Relaxed structures: TeO2 on HfS2

In the stack, the two sheets are strained by up to about 3% to share a cell.

The stack (Hf15O48S30Te24), relaxed in r2SCAN+rVV10:
117
Lattice="11.015 0 0 -5.5075 15.646 0 0 0 23.8938" pbc="T T F"
S 1.836 1.031 7.009
S 5.507 1.032 7.01
S 9.177 1.028 7.004
S 0.003 4.17 7.001
S 3.67 4.171 7.006
S 7.342 4.169 7.003
S -1.835 7.292 7.009
S 1.836 7.292 7.014
S 5.505 7.29 7.013
S 0.004 10.422 7.001
S 3.67 10.42 7.004
S 7.341 10.421 7.004
S -1.835 13.559 7.009
S 1.836 13.556 7.008
S 5.506 13.555 7.008
Hf -0.001 0.004 8.44
Hf 3.671 0.003 8.443
Hf 7.346 0.002 8.444
Hf 1.834 3.131 8.436
Hf 5.508 3.129 8.433
Hf 9.182 3.129 8.429
Hf 0.001 6.257 8.445
Hf 3.668 6.258 8.447
Hf 7.347 6.257 8.441
Hf -1.831 9.389 8.433
Hf 1.834 9.39 8.442
Hf 5.506 9.389 8.435
Hf -3.671 12.516 8.434
Hf 0.002 12.514 8.438
Hf 3.67 12.513 8.439
S -1.834 11.48 9.85
S -0.004 2.098 9.858
S 3.674 2.102 9.861
S 7.348 2.098 9.858
S -1.835 5.217 9.87
S 1.834 5.22 9.882
S 5.51 5.22 9.873
S -0.002 8.355 9.876
S 3.674 8.355 9.88
S 7.345 8.353 9.87
S 1.838 11.479 9.866
S 5.507 11.481 9.858
S -3.673 14.612 9.883
S 0.001 14.609 9.881
S 3.672 14.61 9.883
O 3.429 1.171 12.936
O 8.947 1.188 12.904
O 0.689 1.761 12.931
O 6.181 1.763 12.92
O -2.069 6.41 12.915
O 3.437 6.402 12.908
O 0.684 6.973 12.912
O 6.19 6.977 12.91
O -2.078 11.61 12.946
O 3.438 11.619 12.908
O 0.673 12.2 12.92
O 6.193 12.202 12.928
Te 5.123 0.27 13.472
Te 10.633 0.271 13.464
Te 2.376 2.675 13.471
Te 7.877 2.674 13.462
Te -0.384 5.488 13.462
Te 5.124 5.49 13.465
Te 2.372 7.89 13.462
Te 7.876 7.894 13.468
Te -0.383 10.703 13.469
Te 5.127 10.706 13.464
Te -3.135 13.111 13.477
Te 2.37 13.107 13.462
O 4.027 3.487 14.566
O 9.534 3.489 14.559
O 1.274 4.672 14.558
O 6.783 4.674 14.562
O -1.478 8.707 14.564
O 4.027 8.706 14.559
O 1.273 9.891 14.56
O 6.78 9.891 14.562
O -1.479 13.92 14.569
O 4.026 13.922 14.558
O -4.235 15.101 14.561
O 1.276 15.104 14.563
O 10.36 0.876 15.245
O 7.61 2.066 15.243
O -0.653 6.093 15.244
O 4.856 6.098 15.247
O 2.103 7.282 15.243
O 7.61 7.283 15.249
O 4.853 11.31 15.246
O 2.103 12.498 15.243
O 4.858 0.879 15.254
O 2.102 2.07 15.252
O -0.65 11.308 15.252
O -3.406 12.503 15.258
Te 1.001 0.063 16.342
Te 6.51 0.064 16.345
Te 3.755 2.881 16.347
Te 9.263 2.883 16.341
Te 1.002 5.279 16.34
Te 6.51 5.279 16.343
Te -1.751 8.099 16.343
Te 3.756 8.098 16.341
Te 1.002 10.496 16.344
Te 6.508 10.495 16.344
Te -1.751 13.313 16.349
Te 3.756 13.313 16.34
O -0.063 3.792 16.895
O 5.444 3.792 16.895
O 2.689 4.369 16.896
O 8.197 4.368 16.897
O -0.062 9.008 16.898
O 5.444 9.007 16.895
O -2.819 9.584 16.896
O 2.69 9.583 16.894
O -0.062 14.223 16.898
O 5.444 14.223 16.894
O -2.818 14.8 16.897
O 2.691 14.798 16.896
